Relaxed point defects in Nb2O5 (C2/m)

Each is one defect in a periodic cell, named by the atoms that it adds and removes. Nearby atoms may have rearranged, and its site needn't be the most stable one. Unless it was free, the lattice is the bulk crystal's, which may come from another functional.

One interstitial S atom (Nb48O120S, charge -1, atomic moments summing to 0.7 μB), loosely relaxed in r2SCAN:
169
Lattice="0 11.3991 0 -14.3761 5.6996 0.0047 4.2024 5.6996 14.4938" pbc="T T T"
O -1.055 7.924 0.671
O -3.103 1.864 0.793
O -1.047 3.726 0.84
O -3.151 5.66 0.771
O -3.122 9.497 0.778
O -1.052 11.366 0.826
O -7.156 5.672 0.883
O -7.119 9.478 0.889
O -7.173 13.276 0.877
O -11.408 5.656 1.057
O -11.377 9.452 1.059
O -9.057 11.359 1.128
O -11.406 13.25 1.058
O -4.962 7.515 1.248
O -9.025 7.561 1.211
O -9.104 15.157 1.163
O -5.073 3.745 1.309
O -13.123 7.547 1.279
O -13.057 11.324 1.256
O -13.151 15.155 1.276
Nb -7.021 3.782 1.425
Nb -3.171 3.762 1.412
Nb -10.8 7.551 1.435
Nb -6.843 7.576 1.402
Nb -10.83 11.362 1.441
Nb -6.973 11.379 1.43
O -5.037 11.408 1.362
Nb -3.117 11.357 1.448
Nb -2.972 7.584 1.519
Nb -13.638 9.418 1.477
Nb -13.717 13.168 1.521
Nb -10.888 15.145 1.455
Nb -13.652 17.025 1.477
S -1.173 6.103 2.682
O -2.899 3.717 3.165
O -10.983 7.576 3.245
O -7.063 7.598 3.192
O -3.128 8.038 3.244
O -2.799 11.349 3.198
O -7.223 11.403 3.204
O -7.208 15.182 3.208
O 0.67 3.713 3.269
O -10.91 11.389 3.256
O 0.583 11.369 3.272
O -13.398 13.45 3.293
O -10.97 15.194 3.265
O -5.06 11.401 4.882
O -3.018 5.758 4.958
O -5.079 15.234 4.966
O -7.203 5.705 5.13
O 1.224 5.711 5.145
O -5.075 7.64 5.116
O -7.209 9.507 5.145
O -3.004 13.361 5.129
O -1.097 7.602 5.223
O -11.397 9.511 5.162
O -11.371 13.31 5.221
O -7.181 13.3 5.174
O 1.201 13.314 5.199
O -11.415 17.113 5.166
Nb -10.865 7.613 5.32
O -9.069 7.612 5.334
Nb -6.972 7.595 5.299
O 1.209 9.531 5.251
Nb -10.829 11.41 5.333
Nb -6.922 11.39 5.315
Nb -10.85 15.222 5.34
Nb -6.95 15.196 5.319
Nb -3.197 15.283 5.347
Nb 0.686 3.825 5.39
O -1.121 3.864 5.433
Nb 0.71 7.622 5.361
Nb -3.188 7.662 5.398
O -2.955 9.556 5.362
O -9.035 11.414 5.417
Nb 0.665 11.428 5.396
Nb -3.21 11.477 5.386
O -9.054 15.22 5.371
O -1.137 11.47 5.472
O -6.88 7.585 7.246
O -11.175 11.38 7.226
O -6.716 11.38 7.239
O -11.137 15.234 7.24
O -6.815 15.22 7.247
O -3.36 15.315 7.245
O -11.141 19.008 7.229
O 0.98 3.813 7.267
O -3.237 7.471 7.283
O 0.889 7.584 7.259
O 0.96 11.425 7.284
O -3.462 11.531 7.268
O -9.032 11.388 8.966
O -9.056 19.001 9.048
Nb -6.991 7.586 9.129
Nb -10.832 11.402 9.097
Nb -6.961 11.386 9.126
O -1.13 11.405 9.147
Nb -10.85 15.211 9.119
O -9.048 15.217 9.055
Nb -6.977 15.19 9.14
O -1.116 15.222 9.106
Nb -10.857 19.005 9.114
Nb -3.218 7.617 9.211
O -1.108 7.612 9.215
Nb 0.686 7.606 9.176
Nb -3.242 11.442 9.181
Nb 0.67 11.409 9.18
Nb -3.224 15.236 9.177
Nb 0.679 15.213 9.176
O 1.246 5.708 9.336
O -11.372 9.51 9.338
O -3 9.52 9.254
O 1.233 9.503 9.324
O -11.37 13.307 9.282
O -2.96 13.329 9.341
O 1.224 13.311 9.345
O -11.388 17.107 9.323
O -7.154 9.497 9.409
O -7.177 13.292 9.38
O -7.157 17.094 9.434
O -2.968 17.107 9.449
O -5.1 7.601 9.5
O -5.1 15.193 9.534
O -5.106 11.423 9.606
O -10.711 11.47 11.204
O -10.783 15.201 11.242
O 0.741 15.219 11.241
O -10.76 18.979 11.225
O 0.818 7.598 11.254
O -3.016 7.662 11.308
O -7.402 11.394 11.311
O -2.993 11.386 11.292
O 0.803 11.374 11.254
O -7.365 15.16 11.322
O -2.997 15.165 11.302
O -7.38 18.992 11.323
Nb 3.47 5.701 12.99
Nb 3.462 9.494 13.032
Nb 3.473 13.306 13.022
Nb 0.655 7.586 13.06
Nb -7.075 11.366 13.053
O -5.161 11.37 13.143
Nb -3.222 11.382 13.07
Nb 0.649 11.399 13.071
Nb -7.057 15.162 13.067
Nb -3.207 15.178 13.078
Nb 0.653 15.185 13.06
O 2.933 15.226 13.053
Nb -7.076 18.967 13.067
Nb -3.225 18.988 13.087
O 2.938 7.595 13.196
O 2.962 11.398 13.238
O -5.147 15.153 13.175
O -5.16 18.969 13.174
O -1.127 7.582 13.316
O -1.132 11.365 13.306
O -1.125 15.181 13.333
O 1.223 9.488 13.433
O 1.233 13.292 13.373
O 1.222 17.09 13.425
O -3.05 9.484 13.618
O -9.138 11.378 13.649
O -3.022 13.272 13.618
O -3.028 17.08 13.597
O -7.075 13.26 13.698
O -9.132 15.161 13.654
O -7.069 17.057 13.672
O -9.129 18.932 13.67
O -7.101 20.868 13.677

One interstitial S atom (Nb48O120S, charge +1, atomic moments summing to 0.7 μB), loosely relaxed in r2SCAN:
169
Lattice="0 11.3991 0 -14.3761 5.6996 0.0047 4.2024 5.6996 14.4938" pbc="T T T"
O -3.136 1.93 0.832
O -3.029 5.761 0.812
O -1.034 7.652 0.839
O -7.173 9.507 0.837
O -3.086 9.568 0.778
O -7.176 13.279 0.84
O -1.078 3.85 0.889
O -7.125 5.701 0.89
O -1.061 11.423 0.87
O -11.401 5.71 1.062
O -11.403 9.506 1.057
O -9.067 11.396 1.114
O -11.399 13.307 1.058
O -5.028 3.752 1.222
O -9.056 7.599 1.201
O -5.019 7.664 1.229
O -9.053 15.217 1.202
O -13.135 7.611 1.295
O -13.119 11.409 1.307
O -5.041 11.39 1.328
O -13.121 15.217 1.29
Nb -6.947 3.777 1.392
Nb -10.84 7.608 1.436
Nb -6.957 7.61 1.4
Nb -3.101 7.686 1.403
Nb -10.837 11.404 1.432
Nb -6.981 11.391 1.411
Nb -10.835 15.21 1.439
Nb -13.662 9.511 1.479
Nb -3.128 11.47 1.48
Nb -13.635 13.317 1.474
Nb -13.655 17.112 1.484
Nb -3.11 3.86 1.599
S -4.382 5.465 3.246
O -11.005 7.608 3.245
O -7.1 7.628 3.187
O -2.824 7.811 3.165
O -10.91 11.401 3.246
O -7.198 11.383 3.184
O -2.861 11.441 3.242
O -7.077 15.144 3.185
O -10.995 15.193 3.248
O -2.629 3.339 3.257
O 0.611 3.8 3.266
O 0.613 7.622 3.257
O 0.603 11.403 3.271
O -3.394 5.604 4.488
O -5.049 11.396 4.883
O -5.013 7.672 5.044
O -4.99 14.985 5.03
O -7.015 5.662 5.07
O 1.289 5.695 5.148
O -7.176 9.478 5.139
O -7.222 13.264 5.135
O -11.412 9.484 5.172
O 1.143 9.468 5.198
O -11.408 13.3 5.177
O 1.127 13.31 5.199
O -11.443 17.091 5.155
O -1.142 7.226 5.323
O -9.042 7.521 5.32
Nb -10.841 7.576 5.312
Nb -6.91 7.562 5.297
Nb -10.843 11.39 5.326
Nb -6.961 11.36 5.32
Nb -6.897 15.136 5.302
Nb -10.834 15.203 5.315
O -9.036 15.244 5.327
Nb 0.693 3.818 5.391
O -1.13 4.122 5.397
Nb -3.114 7.616 5.396
Nb 0.679 7.558 5.392
O -2.858 9.429 5.37
O -1.153 11.331 5.428
O -9.036 11.366 5.393
Nb 0.646 11.381 5.395
Nb -3.074 15.041 5.433
Nb -3.25 11.339 5.45
O -2.803 13.245 5.552
O -3.252 7.273 7.223
O -6.858 7.551 7.222
O -11.151 11.405 7.22
O -6.727 11.386 7.233
O -11.142 15.209 7.212
O -6.833 15.206 7.224
O -3.278 15.523 7.228
O -11.145 18.994 7.208
O 0.92 3.818 7.261
O 0.867 7.591 7.26
O -3.569 11.306 7.263
O 0.93 11.405 7.28
O -9.034 11.402 9.009
O -3.032 13.299 9.033
O -9.056 15.192 9.027
O -9.057 19.006 9.025
Nb -7.004 7.577 9.116
O -3.005 9.478 9.09
Nb -10.838 11.406 9.102
Nb -6.966 11.385 9.13
Nb -10.859 15.207 9.097
Nb -6.999 15.191 9.12
Nb -10.86 19.003 9.094
Nb -3.229 7.581 9.201
O -1.111 7.619 9.208
Nb 0.678 7.608 9.216
Nb -3.256 11.403 9.231
O -1.143 11.403 9.178
Nb 0.659 11.407 9.186
Nb -3.229 15.232 9.192
O -1.113 15.159 9.177
Nb 0.678 15.204 9.193
O 1.232 5.709 9.33
O -11.376 9.511 9.294
O 1.233 9.51 9.325
O -11.383 13.306 9.288
O 1.236 13.307 9.328
O -11.383 17.106 9.313
O -7.146 9.489 9.379
O -7.142 13.295 9.385
O -7.184 17.091 9.428
O -5.101 7.562 9.464
O -5.101 15.232 9.48
O -2.921 17.093 9.503
O -5.112 11.391 9.65
O -10.76 11.439 11.225
O -10.774 15.202 11.229
O -10.765 19.029 11.218
O 0.823 7.632 11.278
O -3.029 7.744 11.265
O -7.403 11.396 11.315
O -2.97 11.397 11.273
O 0.802 11.422 11.271
O -3.02 15.022 11.26
O -7.385 15.178 11.311
O 0.826 15.225 11.253
O -7.373 19.016 11.304
Nb 3.463 5.733 13.012
Nb 3.453 9.527 13.012
Nb 3.469 13.334 13.003
Nb -3.226 15.182 13.044
Nb -7.071 19.006 13.048
Nb 0.65 7.643 13.095
Nb -7.071 11.403 13.053
O -5.145 11.407 13.138
Nb -3.211 11.399 13.071
Nb 0.664 11.426 13.085
Nb -7.077 15.201 13.054
O -5.16 15.196 13.147
Nb 0.654 15.243 13.064
Nb -3.225 19.008 13.052
O 2.953 7.629 13.235
O 2.962 11.435 13.19
O 2.955 15.234 13.192
O -5.157 19.004 13.157
O -1.136 7.608 13.304
O -1.12 11.408 13.334
O -1.13 15.219 13.294
O 1.244 9.534 13.441
O 1.235 13.34 13.44
O 1.231 17.14 13.427
O -3.045 17.095 13.511
O -3.047 9.51 13.618
O -3.042 13.288 13.617
O -9.139 11.414 13.664
O -7.086 13.302 13.694
O -9.149 15.21 13.671
O -7.097 17.105 13.672
O -9.132 19.019 13.652
O -7.078 20.908 13.691

One interstitial S atom (Nb48O120S, charge +3, atomic moments summing to 0.8 μB), loosely relaxed in r2SCAN:
169
Lattice="0 11.3991 0 -14.3761 5.6996 0.0047 4.2024 5.6996 14.4938" pbc="T T T"
O -3.09 1.894 0.802
O -1.047 3.802 0.828
O -3.088 5.709 0.829
O -1.033 7.606 0.83
O -3.093 9.503 0.807
O -1.051 11.4 0.84
O -7.136 5.695 0.877
O -7.145 9.5 0.876
O -7.149 13.296 0.874
O -11.404 5.699 1.069
O -9.068 7.603 1.142
O -11.407 9.503 1.066
O -9.053 11.399 1.146
O -11.406 13.301 1.07
O -9.049 15.204 1.17
O -5.021 3.803 1.311
O -13.12 7.602 1.309
O -13.12 11.399 1.333
O -5.027 11.406 1.33
O -13.119 15.203 1.322
Nb -6.967 3.789 1.431
Nb -3.113 3.792 1.427
Nb -6.987 7.598 1.419
O -5.028 7.612 1.412
Nb -3.106 7.613 1.44
Nb -10.828 11.402 1.435
Nb -6.967 11.398 1.43
Nb -10.83 15.2 1.438
Nb -10.84 7.601 1.451
Nb -13.653 9.501 1.481
Nb -3.117 11.397 1.459
Nb -13.644 13.303 1.505
Nb -13.654 17.101 1.483
O -2.84 3.753 3.188
O -7.265 7.555 3.198
O -2.72 7.642 3.188
O -7.183 11.388 3.211
O -2.837 11.381 3.212
O -7.123 15.2 3.218
O 0.527 3.776 3.269
O -10.942 7.611 3.267
O 0.556 7.611 3.289
O -10.925 11.414 3.255
O 0.557 11.421 3.273
O -10.942 15.187 3.255
S -4.813 5.991 4.055
O -5.048 7.407 4.644
O -3.486 5.711 4.839
O -5.055 11.745 4.952
O -5.02 14.954 5.007
O 1.255 5.725 5.137
O -11.524 9.506 5.133
O -6.773 9.458 5.088
O -3.366 9.493 5.143
O 1.258 9.5 5.147
O -11.471 17.126 5.137
O -6.958 5.71 5.16
O -11.346 13.303 5.193
O -7.358 13.275 5.187
O -2.609 13.262 5.183
O 1.076 13.321 5.214
Nb -7.24 7.627 5.336
Nb -10.808 11.359 5.313
Nb -6.931 11.389 5.318
Nb -10.817 15.253 5.314
Nb 0.598 3.883 5.373
O -1.213 4.266 5.402
Nb -11.033 7.619 5.359
Nb 0.834 7.617 5.415
O -9.13 7.696 5.41
Nb -2.951 7.74 5.412
O -9.008 11.147 5.359
Nb -3.245 11.431 5.417
Nb 0.603 11.366 5.38
Nb -3.121 15.013 5.399
Nb -6.946 15.125 5.353
O -9.012 15.378 5.355
O -1.088 7.6 5.491
O -1.183 11.091 5.462
O 0.87 3.817 7.231
O -3.373 7.49 7.191
O -6.82 7.61 7.202
O -11.134 11.38 7.195
O -6.781 11.351 7.227
O 0.935 11.395 7.245
O -11.132 15.224 7.199
O -6.788 15.171 7.246
O -3.324 15.206 7.234
O -11.199 19.011 7.217
O 0.99 7.612 7.254
O -3.428 11.444 7.251
O -9.038 11.42 9.007
O -9.037 15.177 9.014
O -9.058 18.999 8.959
Nb -6.989 7.563 9.118
O -1.104 7.605 9.099
O -2.956 9.487 9.138
Nb -6.976 11.35 9.139
Nb -10.838 11.402 9.094
Nb -10.838 15.2 9.096
Nb -3.229 7.61 9.215
Nb 0.683 7.603 9.219
Nb -3.236 11.411 9.246
O -1.123 11.407 9.151
Nb 0.671 11.4 9.165
Nb -6.979 15.16 9.161
Nb -3.229 15.223 9.226
O -1.117 15.163 9.186
Nb 0.674 15.197 9.179
Nb -10.847 19 9.152
O 1.235 5.702 9.302
O -11.378 9.503 9.284
O 1.241 9.502 9.312
O -11.372 13.301 9.284
O -3.005 13.297 9.251
O 1.238 13.301 9.307
O -11.37 17.102 9.293
O -2.922 17.101 9.256
O -7.193 9.476 9.403
O -7.119 13.278 9.395
O -7.188 17.094 9.38
O -5.101 7.594 9.475
O -5.097 15.251 9.544
O -5.104 11.344 9.575
O 0.793 7.604 11.249
O -10.762 11.394 11.211
O 0.797 11.408 11.241
O -10.761 15.205 11.212
O 0.813 15.203 11.241
O -10.749 19.006 11.224
O -2.997 7.624 11.26
O -7.376 11.394 11.311
O -2.974 11.358 11.284
O -7.366 15.194 11.311
O -2.994 15.185 11.283
O -7.362 18.985 11.299
Nb 3.475 5.701 13.001
Nb 3.476 9.501 13.001
Nb 3.482 13.301 13.026
Nb -7.061 18.997 13.046
Nb 0.66 7.599 13.072
Nb -7.061 11.4 13.054
Nb -3.207 11.39 13.082
Nb 0.665 11.404 13.052
Nb -7.057 15.196 13.059
Nb -3.207 15.196 13.076
Nb 0.665 15.202 13.053
Nb -3.212 18.997 13.064
O 2.952 7.602 13.181
O -5.139 11.399 13.151
O 2.949 11.405 13.187
O -5.142 15.198 13.164
O 2.952 15.198 13.191
O -5.139 18.996 13.154
O -1.119 7.598 13.318
O -1.113 11.405 13.328
O -1.114 15.193 13.319
O 1.227 9.502 13.44
O 1.232 17.1 13.428
O 1.228 13.303 13.452
O -3.026 9.493 13.608
O -3.025 13.294 13.614
O -3.023 17.1 13.592
O -9.132 11.396 13.658
O -7.087 13.299 13.687
O -9.13 15.206 13.656
O -7.081 17.101 13.69
O -9.123 18.998 13.657
O -7.076 20.896 13.689

One interstitial Mg atom (MgNb48O120, charge +2), loosely relaxed in r2SCAN:
169
Lattice="0 11.3991 0 -14.3761 5.6996 0.0047 4.2024 5.6996 14.4938" pbc="T T T"
O -3.068 1.88 0.769
O -1.017 3.786 0.816
O -7.12 5.694 0.806
O -3.046 5.695 0.8
O -1.016 7.6 0.815
O -3.072 9.506 0.771
O -1.033 11.391 0.82
O -7.115 9.471 0.932
O -7.116 13.317 0.937
O -11.377 5.692 1.062
O -11.381 9.49 1.056
O -11.379 13.293 1.057
O -4.984 3.826 1.23
O -9.041 11.394 1.155
O -13.108 7.588 1.287
O -9.017 7.593 1.271
O -4.986 7.557 1.26
O -13.103 11.392 1.315
O -5.009 11.394 1.318
O -13.108 15.194 1.288
O -9.012 15.195 1.285
Nb -6.921 3.822 1.411
Nb -3.068 3.777 1.385
Nb -10.814 7.588 1.443
Nb -6.929 7.567 1.414
Nb -3.07 7.613 1.391
Nb -10.814 11.391 1.443
Nb -6.954 11.394 1.417
Nb -3.106 11.394 1.43
Nb -10.811 15.195 1.441
Nb -13.622 9.486 1.469
Nb -13.624 13.297 1.472
Nb -13.64 17.09 1.469
O -2.846 3.727 3.144
O -2.825 7.673 3.147
O -6.953 7.256 3.205
O -11.025 7.598 3.242
O -7.193 11.391 3.182
O -2.814 11.398 3.181
O -11.034 15.185 3.239
O -6.913 15.553 3.203
O 0.573 3.776 3.253
O 0.565 7.607 3.255
O -10.947 11.388 3.253
O 0.567 11.392 3.254
Mg -5.41 5.691 4.105
O -3.417 5.699 4.759
O -5.115 11.402 4.937
O -5.157 7.542 4.968
O -7.223 9.502 4.994
O -7.223 13.292 4.985
O -5.156 15.249 4.997
O 1.195 5.697 5.145
O -3.117 9.472 5.121
O -3.112 13.332 5.113
O -11.488 17.094 5.139
O -11.446 9.493 5.157
O 1.135 9.483 5.178
O -11.446 13.298 5.153
O 1.139 13.307 5.179
O -7.035 5.695 5.342
O -9.093 7.539 5.282
Nb -10.931 7.593 5.321
Nb -3.223 7.609 5.35
Nb -10.88 11.399 5.327
Nb -6.985 11.399 5.304
Nb -10.931 15.201 5.313
O -9.094 15.259 5.264
Nb 0.628 3.822 5.366
O -1.194 3.978 5.407
O -1.2 7.423 5.423
Nb 0.622 7.575 5.368
Nb -7.088 7.678 5.448
O -9.073 11.402 5.383
Nb -3.245 11.407 5.353
O -1.193 11.399 5.423
Nb 0.618 11.398 5.37
Nb -7.089 15.116 5.449
Nb -3.216 15.203 5.352
O 0.914 3.795 7.235
O -3.371 7.479 7.226
O 0.925 7.594 7.235
O -11.19 11.393 7.212
O -6.832 11.382 7.218
O -3.388 11.412 7.225
O 0.921 11.392 7.244
O -11.141 15.194 7.199
O -3.348 15.331 7.229
O -11.15 18.987 7.202
O -6.86 7.776 7.29
O -6.884 14.996 7.292
O -9.052 11.414 8.975
O -9.054 15.195 9.023
O -9.052 19.015 9.01
O -1.121 7.604 9.137
Nb -6.987 11.344 9.138
Nb -10.849 11.402 9.092
Nb -10.85 15.2 9.104
Nb -10.846 19.001 9.108
Nb -6.982 7.564 9.228
Nb -3.211 7.632 9.164
Nb 0.678 7.6 9.153
O -2.982 9.505 9.245
Nb -3.23 11.443 9.169
O -1.125 11.404 9.16
Nb 0.673 11.399 9.156
Nb -6.989 15.12 9.237
O -1.119 15.199 9.152
Nb 0.679 15.198 9.156
Nb -3.21 15.251 9.171
O 1.227 5.698 9.31
O -11.38 9.497 9.287
O 1.233 9.497 9.306
O -11.383 13.299 9.291
O -2.983 13.324 9.262
O 1.233 13.298 9.305
O -11.375 17.097 9.282
O -7.167 17.085 9.323
O -2.958 17.114 9.394
O -5.102 7.605 9.516
O -7.188 9.503 9.486
O -5.108 11.405 9.504
O -7.179 13.263 9.5
O -5.104 15.207 9.499
O 0.803 7.599 11.224
O -10.741 11.389 11.207
O 0.836 11.396 11.231
O -10.748 15.197 11.209
O 0.812 15.189 11.226
O -10.743 18.987 11.21
O -3.012 7.64 11.282
O -7.36 11.386 11.327
O -3.013 11.395 11.256
O -7.356 15.241 11.335
O -3.024 15.171 11.285
O -7.361 18.946 11.331
Nb 3.493 5.691 12.995
Nb 0.681 7.59 13.032
Nb 3.497 9.492 12.997
Nb -3.195 11.395 13.046
Nb 0.683 11.393 13.036
Nb 3.499 13.291 12.999
Nb 0.681 15.194 13.033
Nb -7.045 11.391 13.066
Nb -7.029 15.197 13.087
Nb -3.179 15.191 13.068
Nb -7.028 18.986 13.083
Nb -3.176 19 13.063
O 2.972 7.592 13.168
O -5.13 11.388 13.179
O 2.98 11.392 13.182
O -5.131 15.195 13.198
O 2.972 15.19 13.171
O -5.129 18.983 13.187
O -1.101 7.582 13.315
O -1.1 11.393 13.273
O -1.101 15.194 13.31
O 1.257 9.491 13.407
O 1.256 13.294 13.412
O 1.254 17.092 13.394
O -3.02 9.492 13.602
O -3.022 13.293 13.601
O -3.014 17.094 13.614
O -9.111 11.389 13.65
O -7.053 13.293 13.7
O -9.108 15.19 13.651
O -7.069 17.092 13.713
O -9.106 18.992 13.652
O -7.049 20.886 13.704

One interstitial Be atom (BeNb48O120, charge +2), loosely relaxed in r2SCAN:
169
Lattice="0 11.3991 0 -14.3761 5.6996 0.0047 4.2024 5.6996 14.4938" pbc="T T T"
O -3.091 1.899 0.798
O -1.042 3.798 0.826
O -3.084 5.701 0.809
O -1.041 7.605 0.826
O -3.091 9.503 0.798
O -1.043 11.4 0.823
O -7.148 5.7 0.877
O -7.151 9.5 0.871
O -7.15 13.298 0.87
O -11.404 5.7 1.058
O -11.406 9.5 1.057
O -9.062 11.401 1.137
O -11.406 13.299 1.058
O -9.059 7.602 1.153
O -9.059 15.198 1.154
O -5.024 3.81 1.343
O -13.121 7.601 1.305
O -5.024 7.594 1.346
O -13.124 11.401 1.312
O -13.121 15.2 1.305
Nb -6.966 3.799 1.421
Nb -3.11 3.799 1.434
Nb -10.834 7.6 1.432
Nb -6.966 7.598 1.421
Nb -3.11 7.602 1.435
Nb -10.834 11.399 1.424
Nb -6.97 11.398 1.424
O -5.027 11.401 1.357
Nb -3.114 11.4 1.439
Nb -10.834 15.198 1.433
Nb -13.651 9.5 1.485
Nb -13.651 13.301 1.485
Nb -13.648 17.1 1.472
O -2.8 3.793 3.182
O -10.948 7.601 3.249
O -7.181 7.597 3.202
O -2.799 7.607 3.183
O -10.944 11.397 3.242
O -7.223 11.398 3.196
O -2.777 11.399 3.179
O -10.951 15.196 3.249
O -7.179 15.202 3.201
O 0.555 3.796 3.271
O 0.552 7.606 3.272
O 0.575 11.401 3.261
Be -4.694 5.701 4.853
O -5.082 7.176 4.919
O -5.079 11.397 4.914
O -5.083 15.629 4.918
O -3.13 5.7 5.033
O -3.204 9.486 5.022
O -3.213 13.315 5.015
O -7.34 5.701 5.134
O -11.435 9.507 5.146
O -7.01 9.475 5.105
O -11.436 13.292 5.145
O -7.004 13.327 5.103
O 1.206 5.7 5.161
O 1.194 9.504 5.168
O 1.195 13.298 5.167
O -11.399 17.099 5.157
Nb -10.87 7.601 5.323
Nb -7.024 7.598 5.335
Nb -10.835 11.4 5.309
O -9.022 11.405 5.347
Nb -6.947 11.406 5.312
Nb -10.871 15.198 5.323
Nb -7.025 15.212 5.335
Nb 0.72 3.804 5.397
Nb 0.721 7.598 5.396
O -9.057 7.695 5.392
Nb -3.081 7.678 5.416
Nb -3.237 11.4 5.359
O -1.177 11.403 5.438
Nb 0.645 11.401 5.375
O -9.058 15.103 5.389
Nb -3.083 15.12 5.415
O -1.142 3.823 5.484
O -1.141 7.579 5.488
O 0.973 3.801 7.247
O -6.746 7.594 7.227
O -3.418 7.647 7.239
O 0.975 7.601 7.248
O -11.14 11.399 7.196
O -6.814 11.399 7.224
O -3.375 11.404 7.228
O 0.95 11.402 7.243
O -3.415 15.147 7.239
O -11.173 15.192 7.205
O -6.747 15.201 7.227
O -11.174 19.005 7.205
O -9.045 11.403 9.006
O -9.042 15.198 8.967
O -9.042 19.008 8.966
Nb -6.983 7.59 9.13
O -1.112 7.606 9.098
Nb -10.843 11.401 9.093
Nb -6.98 11.39 9.131
O -1.113 11.398 9.131
Nb -10.842 15.199 9.096
Nb -6.984 15.189 9.13
O -1.112 15.193 9.097
Nb -10.842 19.001 9.096
Nb -3.234 7.618 9.222
Nb 0.674 7.603 9.189
Nb -3.226 11.417 9.192
Nb 0.679 11.401 9.163
Nb -3.233 15.214 9.222
Nb 0.675 15.199 9.19
O -2.953 17.103 9.23
O 1.233 5.702 9.307
O -11.373 9.501 9.295
O -2.96 9.504 9.291
O 1.239 9.5 9.314
O -11.373 13.3 9.294
O -2.955 13.304 9.296
O 1.239 13.302 9.314
O -11.366 17.1 9.287
O -7.161 9.497 9.392
O -7.162 13.301 9.393
O -7.176 17.098 9.389
O -5.1 11.404 9.526
O -5.102 7.591 9.555
O -5.102 15.213 9.552
O 0.78 7.601 11.24
O -10.76 11.4 11.21
O 0.8 11.402 11.238
O -10.744 15.201 11.208
O 0.779 15.203 11.241
O -10.743 18.996 11.208
O -2.968 7.581 11.28
O -7.37 11.399 11.303
O -2.994 11.397 11.279
O -7.386 15.2 11.3
O -2.967 15.218 11.28
O -7.386 19 11.3
Nb 3.475 5.7 12.998
Nb 3.478 9.499 12.998
Nb -7.057 11.399 13.048
Nb 0.665 11.4 13.048
Nb 3.478 13.299 12.998
Nb -7.065 15.198 13.044
Nb -7.065 18.999 13.044
Nb 0.661 7.6 13.059
Nb -3.205 11.399 13.065
O -5.145 15.2 13.134
Nb -3.211 15.2 13.071
Nb 0.66 15.199 13.059
O -5.145 18.994 13.135
Nb -3.211 18.996 13.071
O 2.95 7.601 13.174
O -5.144 11.398 13.155
O 2.953 11.4 13.179
O 2.951 15.198 13.172
O -1.114 7.599 13.334
O -1.114 11.398 13.321
O -1.114 15.197 13.335
O 1.232 9.5 13.429
O 1.232 13.3 13.428
O 1.231 17.099 13.423
O -3.027 9.496 13.599
O -9.129 11.398 13.648
O -3.026 13.301 13.598
O -3.022 17.098 13.604
O -7.082 13.301 13.681
O -9.129 15.199 13.651
O -7.085 17.098 13.679
O -9.129 18.997 13.651
O -7.081 20.896 13.681
